Relaxed surfaces of InN (P42/mnm)

Miller indices refer to the conventional cell with roughly a = 6.1 Å, c = 3.5 Å. A slab's termination, or an adsorbate's site, needn't be the most stable one. Unless it was free, the lattice is the bulk crystal's, which may come from another functional.

A (100) slab (12 In and 12 N atoms), relaxed in r2SCAN:
24
Lattice="3.5491 0 0 0 6.0619 0 0 0 30.3532" pbc="T T F"
N 0 1.937 7.253
In 0 3.947 7.555
In 1.775 1.094 7.956
N 1.775 4.971 8.05
N 1.775 1.094 10.215
In 1.775 5.011 10.3
In 0 1.925 11.029
N 0 4.118 11.063
N 0 1.944 13.234
In 0 4.128 13.269
In 1.775 1.106 14.064
N 1.775 4.976 14.091
N 1.775 1.086 16.263
In 1.775 4.956 16.289
In 0 1.934 17.084
N 0 4.118 17.119
N 0 1.944 19.291
In 0 4.137 19.324
In 1.775 1.051 20.054
N 1.775 4.968 20.138
N 1.775 1.091 22.304
In 1.775 4.968 22.397
In 0 2.115 22.799
N 0 4.125 23.101
